Relaxed surfaces of TiGeO4 (Cmmm)

Miller indices refer to the conventional cell with roughly a = 6.3 Å, b = 6.4 Å, c = 2.9 Å. A slab's termination, or an adsorbate's site, needn't be the most stable one. Unless it was free, the lattice is the bulk crystal's, which may come from another functional.

A (010) slab (5 Ge, 20 O and 5 Ti atoms), relaxed in r2SCAN:
30
Lattice="2.894 0 0 0 6.4196 0 0 0 30.023" pbc="T T F"
O 1.447 0 7.378
Ti 0 0 8.47
O 0 2.044 8.457
O 0 4.376 8.457
Ge 1.447 3.21 8.757
O 1.447 0 9.905
O 1.447 3.21 10.547
Ge 1.447 0 11.745
O 0 1.241 11.825
O 0 5.178 11.825
Ti 0 3.21 11.873
O 1.447 3.21 13.101
O 1.447 0 13.725
Ti 0 0 15.011
O 0 1.999 15.011
Ge 1.447 3.21 15.011
O 0 4.42 15.011
O 1.447 0 16.298
O 1.447 3.21 16.922
Ti 0 3.21 18.15
O 0 1.241 18.198
O 0 5.178 18.198
Ge 1.447 0 18.278
O 1.447 3.21 19.476
O 1.447 0 20.118
Ge 1.447 3.21 21.266
Ti 0 0 21.553
O 0 2.044 21.566
O 0 4.376 21.566
O 1.447 0 22.645

A (110) slab (3 Ge, 12 O and 3 Ti atoms), relaxed in r2SCAN with the first 6 atoms held:
18
Lattice="2.894 0 0 0 4.5267 0 0 0 27.7833" pbc="T T F"
O 0 3.116 11.877
Ge 1.447 2.251 12.737
O 0 1.385 13.598
O 1.447 3.6 14.095
Ti 0 4.501 15.001
O 1.447 0.876 15.907
O 0 2.889 7.232
Ge 1.447 2.371 8.204
O 0 1.281 8.996
O 1.447 3.576 9.582
Ti 0 0.017 10.459
O 1.447 0.902 11.359
O 0 3.082 16.406
Ge 1.447 2.237 17.267
O 0 1.276 18.088
O 1.447 3.395 18.679
Ti 0 0.024 19.47
O 1.447 0.524 20.467
